Relaxed surfaces of Ti2ZrO6 (P-31m)

Miller indices refer to the conventional cell with roughly a = 5.0 Å, c = 4.5 Å. A slab's termination, or an adsorbate's site, needn't be the most stable one. Unless it was free, the lattice is the bulk crystal's, which may come from another functional.

A (10-11) slab (24 O, 8 Ti and 4 Zr atoms), relaxed in r2SCAN:
36
Lattice="5.0206 0 0 2.5103 6.3042 0 0 0 26.8774" pbc="T T F"
O 0.972 1.339 7.524
O 6.582 3.996 7.846
Ti 2.298 2.415 8.291
O 3.309 0.44 8.35
O 4.101 2.97 8.695
Ti 4.917 1.131 8.931
Zr 5.104 4.837 8.901
O 3.254 5.774 9.544
O 1.581 2.125 9.932
O 5.906 4.78 10.689
O 4.2 1.06 10.953
Ti 2.543 5.733 11.339
O 3.404 3.91 11.608
Zr 2.564 2.031 11.813
O 1.657 0.07 12.1
Ti 5.017 4.659 12.462
O 5.795 2.851 12.707
O 6.681 5.417 13.099
O 3.36 1.807 13.778
O 4.247 4.373 14.17
Ti 5.024 2.565 14.415
O 0.854 0.85 14.778
Zr 2.457 5.193 15.065
O 1.617 3.314 15.269
Ti 2.478 1.491 15.538
O 5.841 6.164 15.924
O 4.136 2.444 16.188
O 3.44 5.099 16.946
O 1.767 1.45 17.333
Ti 5.124 6.093 17.946
Zr 4.938 2.387 17.977
O 5.94 4.255 18.183
O 4.222 0.48 18.527
Ti 2.723 4.809 18.586
O 3.459 3.229 19.032
O 4.049 5.885 19.354

A (10-12) slab (36 O, 12 Ti and 6 Zr atoms), relaxed in r2SCAN:
54
Lattice="5.0206 0 0 0 9.8212 0 0 0 26.9736" pbc="T T F"
O 2.931 2.047 7.304
O 2.259 5.474 7.622
O 0.977 0.139 8.11
Ti 2.702 3.706 8.09
O 3.42 8.936 8.567
Ti 2.51 0.916 8.68
Zr 2.456 7.097 8.735
O 4.285 3.961 8.781
O 1.762 2.731 9.384
O 0.672 7.511 9.438
Ti 0.042 9.475 9.611
O 4.175 1.298 9.868
O 3.359 6.253 10.265
Zr 0.013 3.158 10.461
O 1.651 0.071 10.585
O 0.885 5.102 10.873
Ti 4.993 6.847 11.251
O 4.209 8.596 11.312
O 3.295 3.78 11.581
Ti 2.467 5.513 11.901
O 1.635 7.3 12.071
O 0.884 2.402 12.252
Zr 2.512 9.243 12.31
O 3.392 1.257 12.816
O 4.16 6.077 12.753
Ti 2.506 2.938 13.123
O 1.73 4.732 13.454
O 0.78 9.726 13.52
Ti 0.004 1.699 13.851
O 4.139 3.38 14.157
O 3.371 8.381 14.221
O 1.627 2.235 14.721
Zr 5.019 5.215 14.663
O 0.876 7.158 14.902
Ti 0.043 8.945 15.072
O 4.236 0.857 15.393
O 3.322 5.862 15.661
Ti 2.538 7.611 15.723
O 1.625 9.356 16.101
O 0.859 4.566 16.388
Zr 2.497 1.479 16.512
O 4.172 8.206 16.708
O 3.356 3.339 17.105
Ti 2.469 4.984 17.362
O 1.839 6.947 17.536
O 0.749 1.906 17.59
O 3.246 0.676 18.193
Zr 0.054 7.361 18.238
Ti 0 3.721 18.294
O 4.11 5.522 18.407
Ti 4.829 0.931 18.884
O 1.533 4.498 18.863
O 0.251 8.985 19.351
O 4.6 2.59 19.67

A (21-31) slab (42 O, 14 Ti and 7 Zr atoms), relaxed in r2SCAN:
63
Lattice="6.7856 0 0 2.5011 9.4974 0 0 0 26.431" pbc="T T F"
O 4.85 2.401 7.502
O 5.999 9.303 7.851
O 4.216 7.051 8.269
O 8.131 7.496 8.449
Ti 3.934 1.287 8.683
Ti 5.592 3.592 8.666
Zr 6.138 7.479 8.78
O 6.3 5.317 8.945
O 2.274 5.04 9.124
Ti 2.778 6.85 9.297
O 7.051 2.798 9.414
O 4.305 3.26 9.837
O 5.165 0.656 9.911
O 2.51 1.135 10.06
Ti 7.743 4.788 10.263
Zr 0.446 0.953 10.407
O 3.138 8.411 10.557
O 5.83 8.076 10.66
O 3.991 5.948 10.99
O 7.941 6.328 11.198
Ti 3.688 0.356 11.452
O 1.997 3.719 11.575
O 6.188 4.197 11.739
Zr 4.117 3.995 11.752
Ti 4.309 7.513 11.831
O 6.976 1.613 12.213
O 4.244 1.954 12.292
O 7.602 9.028 12.547
O 4.829 9.423 12.632
Ti 7.438 3.448 12.862
O 5.638 6.806 13.15
Zr 7.751 7.018 13.215
O 3.079 7.23 13.281
Ti 5.563 1.09 13.569
O 3.888 4.613 13.799
O 7.901 5.008 13.884
O 1.972 2.584 14.139
O 6.025 2.925 14.218
Ti 4.408 6.522 14.6
O 6.813 0.341 14.692
Zr 2.099 0.543 14.679
O 4.219 0.82 14.856
Ti 2.528 4.182 14.979
O 7.561 7.708 15.233
O 4.726 8.088 15.441
O 2.887 5.96 15.771
O 5.579 5.624 15.874
Zr 5.77 3.585 16.024
Ti 7.76 9.248 16.168
O 3.706 3.403 16.371
O 1.051 3.882 16.52
O 1.911 1.279 16.594
O 5.951 1.74 17.017
Ti 5.939 7.186 17.134
O 6.443 8.996 17.307
O 2.417 8.718 17.486
Ti 2.282 3.252 17.748
Zr 2.579 6.556 17.651
Ti 0.624 0.946 17.765
O 7.371 6.54 17.982
O 4.501 6.985 18.162
O 2.718 4.733 18.58
O 1.366 2.137 18.929

A (2-1-12) slab (42 O, 14 Ti and 7 Zr atoms), relaxed in r2SCAN:
63
Lattice="6.7856 0 0 0 8.6959 0 0 0 25.6469" pbc="T T F"
O 6.658 0 7.34
O 2.603 0 7.498
O 6.624 2.63 7.587
O 6.624 6.066 7.587
Ti 1.285 1.516 7.874
Ti 1.285 7.18 7.874
Zr 4.722 0 7.975
O 2.51 2.827 7.99
O 2.51 5.869 7.99
O 4.856 4.348 9.085
O 4.755 1.479 9.229
O 4.755 7.217 9.229
Ti 6.135 2.929 9.308
Zr 2.736 4.348 9.3
Ti 6.135 5.767 9.308
O 0.754 1.454 9.635
O 0.607 4.348 9.626
O 0.754 7.242 9.635
O 3.004 0 10.861
O 2.944 2.844 10.95
O 2.944 5.852 10.95
Zr 0.918 0 11.167
Ti 4.3 1.488 11.194
Ti 4.3 7.208 11.194
O 5.637 2.847 11.313
O 5.637 5.848 11.313
O 5.588 0 11.371
O 1.142 4.348 12.544
O 1.071 1.502 12.62
O 1.071 7.194 12.62
Ti 2.427 2.927 12.823
Zr 5.82 4.348 12.823
Ti 2.427 5.769 12.823
O 3.783 1.502 13.027
O 3.783 7.194 13.027
O 3.712 4.348 13.103
O 6.052 0 14.276
O 6.003 2.847 14.333
O 6.003 5.848 14.333
Zr 3.936 0 14.48
Ti 0.554 1.488 14.452
Ti 0.554 7.208 14.452
O 1.91 2.844 14.697
O 1.91 5.852 14.697
O 1.851 0 14.786
O 4.101 1.454 16.012
O 4.247 4.348 16.021
O 4.101 7.242 16.012
Ti 5.504 2.929 16.339
Zr 2.118 4.348 16.347
Ti 5.504 5.767 16.339
O 0.099 1.479 16.418
O 0.099 7.217 16.418
O 6.784 4.348 16.561
Zr 0.132 0 17.671
O 2.344 2.827 17.657
O 2.344 5.869 17.657
Ti 3.569 1.516 17.773
Ti 3.569 7.18 17.773
O 2.251 0 18.149
O 5.016 2.63 18.06
O 5.016 6.066 18.06
O 4.982 0 18.307
